Relaxed crystal structures

CuGa2O4 (Imma), relaxed in HSE06:
{"group": "Imma", "cell": {"a": 5.687, "b": 5.784, "c": 8.694}, "sites": [["Cu", "4c", 0.25, 0.25, 0.25], ["Ga", "4a", 0, 0, 0], ["Ga", "4e", 0, 0.25, 0.6403], ["O", "8h", 0, 0.0148, 0.2332], ["O", "8i", 0.2351, 0.25, 0.9865]]}

CuV2O6 (I-42d), relaxed in HSE06:
{"group": "I-42d", "cell": {"a": 12.003, "c": 3.619}, "sites": [["Cu", "4a", 0, 0, 0], ["V", "8d", 0.1456, 0.25, 0.125], ["O", "8d", 0.3087, 0.25, 0.125], ["O", "16e", 0.0674, 0.1388, 0.1203]]}

Cu3Ta7O19 (P63/m), relaxed in PBEsol:
{"group": "P6_3/m", "cell": {"a": 6.207, "c": 20.238}, "sites": [["Cu", "6g", 0.5, 0, 0], ["Ta", "2b", 0, 0, 0], ["Ta", "12i", 0.032, 0.3362, 0.1566], ["O", "12i", 0.0263, 0.2772, 0.0564], ["O", "12i", 0.4177, 0.334, 0.1547], ["O", "6h", 0.0768, 0.3637, 0.25], ["O", "4e", 0, 0, 0.1623], ["O", "4f", "1/3", "2/3", 0.1359]]}

CuV2O6 (C2/c), relaxed in HSE06:
{"group": "C2/c", "cell": {"a": 9.547, "b": 3.582, "c": 13.727, "beta": 98.27}, "sites": [["Cu", "4a", 0, 0, 0], ["V", "8f", 0.2418, 0.0883, 0.3415], ["O", "8f", 0.0933, 0.0702, 0.3869], ["O", "8f", 0.3751, 0.1097, 0.4316], ["O", "8f", 0.2485, 0.0898, 0.1979]]}

CuNb2O6 (C2/c), relaxed in HSE06:
{"group": "C2/c", "cell": {"a": 9.684, "b": 3.821, "c": 13.17, "beta": 113.32}, "sites": [["Cu", "4a", 0, 0, 0], ["Nb", "8f", 0.1821, 0.0921, 0.3205], ["O", "8f", 0.0143, 0.0703, 0.3549], ["O", "8f", 0.3462, 0.1285, 0.4445], ["O", "8f", 0.3056, 0.0934, 0.2151]]}

Y2Cu2O5 (Pnma), relaxed in HSE06:
{"group": "Pnma", "cell": {"a": 6.208, "b": 11.203, "c": 7.146}, "sites": [["Y", "8d", 0.7466, 0.0225, 0.12], ["Cu", "4c", 0.4307, 0.25, 0.1512], ["Cu", "4c", 0.9082, 0.25, 0.8863], ["O", "8d", 0.4005, 0.0872, 0.112], ["O", "8d", 0.9332, 0.088, 0.8574], ["O", "4c", 0.7504, 0.25, 0.1161]]}

CuVO3 (C2/m), relaxed in HSE06:
{"group": "C2/m", "cell": {"a": 10.576, "b": 3.615, "c": 7.744, "beta": 106.47}, "sites": [["Cu", "4i", 0.6288, 0, 0.4119], ["V", "4i", 0.319, 0, 0.161], ["O", "4i", 0.479, 0, 0.2171], ["O", "4i", 0.2658, 0, 0.3456], ["O", "4i", 0.2193, 0, 0.9049]]}
